Relaxed structures: I4/mcm TlSe(110) on F-43m CdS(110)

3 cells of TlSe(110) on 5 of CdS(110), with [001] along [1-1-2]; the film is strained by +4.4% and −3.1% in the plane and −0.2% along its normal. The learned potential PET-MAD placed the film on the substrate, for up to three pairs of terminations. DFT then relaxed up to 6 Å on each side of the interface, with the rest of the substrate held and the rest of the film rigid, and the same atoms of each slab alone.

The interface (55 Cd, 55 S, 48 Se and 48 Tl atoms), relaxed in r2SCAN+rVV10:
206
Lattice="4.1451 5.862 0 -12.4352 11.7241 0 0 0 57.6" pbc="T T F"
S -6.21 7.452 6.546
S -2.065 7.452 6.546
S 2.08 7.452 6.546
S -10.355 13.314 6.546
S -6.21 13.314 6.546
Cd 0.007 0.443 7.194
Cd -4.138 6.305 7.194
Cd 0.007 6.305 7.194
Cd -8.283 12.167 7.194
Cd -4.138 12.167 7.194
Cd -2.068 2.965 8.643
Cd 2.078 2.965 8.643
Cd -6.213 8.827 8.643
Cd -2.068 8.827 8.643
Cd -6.213 14.689 8.643
S -4.14 4.418 8.812
S 0.005 4.418 8.812
S -8.285 10.28 8.812
S -4.14 10.28 8.812
S -8.285 16.142 8.812
S -6.214 7.373 10.783
S -2.069 7.373 10.783
S 2.076 7.373 10.783
S -10.359 13.235 10.783
S -6.214 13.235 10.783
Cd 0.003 0.048 10.877
Cd -4.142 5.91 10.877
Cd 0.003 5.91 10.877
Cd -8.287 11.772 10.877
Cd -4.142 11.772 10.877
Cd -2.072 2.931 12.887
Cd 2.072 2.931 12.887
S -4.145 4.396 12.887
S 0 4.396 12.887
Cd -6.218 8.793 12.887
Cd -2.073 8.793 12.887
S -8.29 10.258 12.887
S -4.145 10.258 12.887
Cd -6.218 14.655 12.887
S -8.29 16.121 12.887
Cd 0 0 14.96
Cd -4.145 5.862 14.96
Cd 0 5.862 14.96
S -6.218 7.327 14.96
S -2.073 7.327 14.96
S 2.072 7.327 14.96
Cd -8.29 11.724 14.96
Cd -4.145 11.724 14.96
S -10.363 13.19 14.96
S -6.218 13.19 14.96
Cd -2.072 2.931 17.032
Cd 2.072 2.931 17.032
S -4.145 4.396 17.032
S 0 4.396 17.032
Cd -6.218 8.793 17.032
Cd -2.073 8.793 17.032
S -8.29 10.258 17.032
S -4.145 10.258 17.032
Cd -6.218 14.655 17.032
S -8.29 16.121 17.032
Cd 0 0 19.105
Cd -4.145 5.862 19.105
Cd 0 5.862 19.105
S -6.218 7.327 19.105
S -2.073 7.327 19.105
S 2.072 7.327 19.105
Cd -8.29 11.724 19.105
Cd -4.145 11.724 19.105
S -10.363 13.19 19.105
S -6.218 13.19 19.105
Cd -2.072 2.931 21.177
Cd 2.072 2.931 21.177
S -4.145 4.396 21.177
S 0 4.396 21.177
Cd -6.218 8.793 21.177
Cd -2.073 8.793 21.177
S -8.29 10.258 21.177
S -4.145 10.258 21.177
Cd -6.218 14.655 21.177
S -8.29 16.121 21.177
Cd -4.139 5.878 23.221
Cd 0.009 5.853 23.238
S -2.058 7.326 23.235
Cd -8.277 11.783 23.174
Cd -4.173 11.756 23.218
S -10.385 13.181 23.233
Cd 4.111 5.854 23.261
S -6.223 7.328 23.257
S 2.055 7.347 23.282
S -6.22 13.251 23.282
S -4.179 10.231 25.243
S -8.265 10.289 25.224
S -0.037 4.324 25.279
S -4.12 4.428 25.305
Cd -2.066 8.841 25.267
Cd -10.364 14.619 25.32
Cd -6.24 8.737 25.383
Cd -6.224 14.722 25.388
S -8.331 16.146 25.36
Cd -2.108 2.841 25.464
Cd -8.204 12.083 26.993
Cd -0.087 6.037 27.091
Cd -4.199 6.155 27.167
Cd -4.192 11.802 27.198
Cd -0.072 0.135 27.383
S -2.102 7.459 27.386
S -10.362 13.209 27.42
S -6.311 7.431 27.544
S -6.142 13.329 27.489
S 1.971 7.365 27.588
Tl -8.294 9.571 28.768
Tl 1.69 4.004 28.913
Tl -1.106 9.744 28.862
Se -1.505 4.483 29.354
Se -4.121 10.153 29.379
Se -7.253 16.132 29.383
Se -7.651 11.979 31.248
Tl -3.242 11.722 31.349
Tl -10.355 11.778 31.328
Tl -2.374 2.896 31.369
Tl -0.53 5.945 31.356
Se -4.718 6.211 31.382
Tl -5.354 8.781 31.434
Se 2.183 6.151 31.474
Se -8.068 8.465 31.461
Se -0.996 8.574 31.508
Tl -8.132 14.576 31.459
Se 1.569 2.659 31.581
Se -1.54 4.477 33.405
Se -4.355 10.326 33.383
Se -7.102 16.124 33.397
Tl -0.214 1.513 34.245
Tl -2.859 7.498 34.234
Tl -7.789 10.43 34.224
Tl 1.849 4.494 34.324
Tl -0.742 10.438 34.276
Tl -5.664 13.291 34.276
Se -6.42 7.401 35.046
Se 0.489 7.401 35.046
Se -9.183 13.263 35.046
Tl -2.585 2.966 37.074
Se 0.082 3.368 37.073
Se -3.25 5.571 37.072
Se 3.658 5.571 37.072
Tl -0.583 5.973 37.073
Tl -5.348 8.828 37.074
Se -9.589 9.23 37.073
Se -2.681 9.23 37.073
Se -6.014 11.433 37.072
Tl -10.254 11.835 37.073
Tl -3.346 11.835 37.073
Tl -8.111 14.69 37.074
Se -6.42 7.4 39.101
Se 0.488 7.4 39.101
Se -9.184 13.262 39.101
Tl -0.204 1.537 39.939
Tl 1.868 4.468 39.881
Tl -2.968 7.399 39.939
Tl -7.804 10.33 39.881
Tl -0.896 10.33 39.881
Tl -5.731 13.261 39.939
Se -1.584 4.47 40.72
Se -4.347 10.332 40.72
Se -7.11 16.194 40.72
Se 1.586 2.64 42.746
Tl -2.655 3.042 42.747
Tl -0.512 5.897 42.748
Se -4.754 6.299 42.747
Se 2.155 6.299 42.747
Se -8.086 8.502 42.746
Se -1.178 8.502 42.746
Tl -5.418 8.904 42.747
Tl -10.184 11.759 42.748
Tl -3.276 11.759 42.748
Se -7.517 12.161 42.747
Tl -8.182 14.766 42.747
Se -1.584 4.469 44.775
Se -4.348 10.332 44.775
Se -7.111 16.194 44.775
Tl -0.205 1.536 45.555
Tl 1.868 4.468 45.613
Tl -2.968 7.399 45.555
Tl -7.804 10.33 45.613
Tl -0.895 10.33 45.613
Tl -5.732 13.261 45.555
Se -6.418 7.398 46.468
Se 0.49 7.398 46.468
Se -9.181 13.26 46.468
Se -0.01 3.247 48.441
Se -3.151 5.681 48.435
Se 3.757 5.681 48.435
Se -2.773 9.109 48.441
Se -5.915 11.543 48.435
Se -5.537 14.971 48.441
Tl -2.746 3.052 48.52
Tl -0.414 5.874 48.513
Tl -5.51 8.914 48.52
Tl -10.086 11.736 48.513
Tl -3.178 11.736 48.513
Tl -8.273 14.776 48.52
Se -6.417 7.391 50.52
Se 0.492 7.391 50.52
Se -9.18 13.254 50.52
Tl -0.205 1.523 51.01
Tl -2.969 7.385 51.01
Tl -5.732 13.247 51.01

The strained slab of I4/mcm TlSe(110) alone (48 Se and 48 Tl atoms), relaxed in r2SCAN+rVV10:
96
Lattice="4.1451 5.862 0 -12.4352 11.7241 0 0 0 35.84" pbc="T T F"
Tl 1.863 4.46 6.865
Tl -7.807 10.321 6.864
Tl -0.901 10.32 6.864
Se -1.585 4.466 7.346
Se -4.348 10.327 7.346
Se -7.112 16.19 7.347
Se 1.665 2.742 9.4
Tl -2.505 2.961 9.353
Tl -0.666 5.97 9.354
Se -4.837 6.186 9.397
Se 2.071 6.187 9.399
Se -8.004 8.607 9.402
Se -1.098 8.606 9.4
Tl -5.267 8.822 9.354
Tl -10.334 11.83 9.354
Tl -3.429 11.833 9.352
Se -7.598 12.052 9.396
Tl -8.035 14.688 9.355
Se -1.586 4.466 11.405
Se -4.349 10.329 11.404
Se -7.112 16.191 11.405
Tl -0.22 1.518 12.26
Tl 1.85 4.455 12.263
Tl -2.968 7.398 12.262
Tl -0.897 10.331 12.262
Tl -7.782 10.351 12.262
Tl -5.711 13.285 12.26
Se -6.422 7.402 13.059
Se 0.486 7.402 13.059
Se -9.185 13.264 13.059
Tl -2.587 2.967 15.087
Se 0.08 3.369 15.086
Se -3.253 5.572 15.085
Se 3.656 5.572 15.085
Tl -0.585 5.974 15.086
Tl -5.351 8.829 15.087
Se -9.592 9.231 15.086
Se -2.683 9.231 15.086
Se -6.016 11.434 15.085
Tl -10.257 11.836 15.086
Tl -3.348 11.836 15.086
Tl -8.114 14.691 15.087
Se -6.423 7.402 17.114
Se 0.486 7.402 17.114
Se -9.186 13.264 17.114
Tl 1.865 4.469 17.893
Tl -7.807 10.331 17.893
Tl -0.898 10.331 17.893
Tl -0.207 1.538 17.952
Tl -2.97 7.4 17.952
Tl -5.734 13.262 17.952
Se -1.586 4.471 18.733
Se -4.349 10.333 18.733
Se -7.113 16.195 18.733
Se 1.583 2.641 20.759
Tl -2.658 3.043 20.76
Tl -0.515 5.898 20.761
Se -4.756 6.3 20.76
Se 2.152 6.3 20.76
Se -8.089 8.503 20.759
Se -1.18 8.503 20.759
Tl -5.421 8.905 20.76
Tl -10.186 11.76 20.761
Tl -3.278 11.76 20.761
Se -7.519 12.162 20.76
Tl -8.184 14.767 20.76
Se -1.587 4.471 22.788
Se -4.35 10.333 22.788
Se -7.114 16.195 22.788
Tl -0.207 1.538 23.567
Tl 1.866 4.469 23.626
Tl -2.971 7.4 23.567
Tl -7.806 10.331 23.626
Tl -0.898 10.331 23.626
Tl -5.734 13.262 23.567
Se -6.42 7.399 24.481
Se 0.488 7.399 24.481
Se -9.184 13.261 24.481
Se -3.154 5.682 26.448
Se 3.755 5.682 26.448
Se -5.917 11.544 26.448
Tl -2.749 3.053 26.532
Se -0.013 3.248 26.454
Tl -0.417 5.875 26.525
Tl -5.512 8.915 26.532
Se -2.776 9.11 26.454
Tl -10.089 11.737 26.525
Tl -3.18 11.737 26.525
Tl -8.276 14.777 26.532
Se -5.539 14.972 26.454
Se -6.419 7.393 28.533
Se 0.489 7.393 28.533
Se -9.182 13.255 28.533
Tl -0.208 1.524 29.023
Tl -2.971 7.386 29.023
Tl -5.734 13.248 29.023
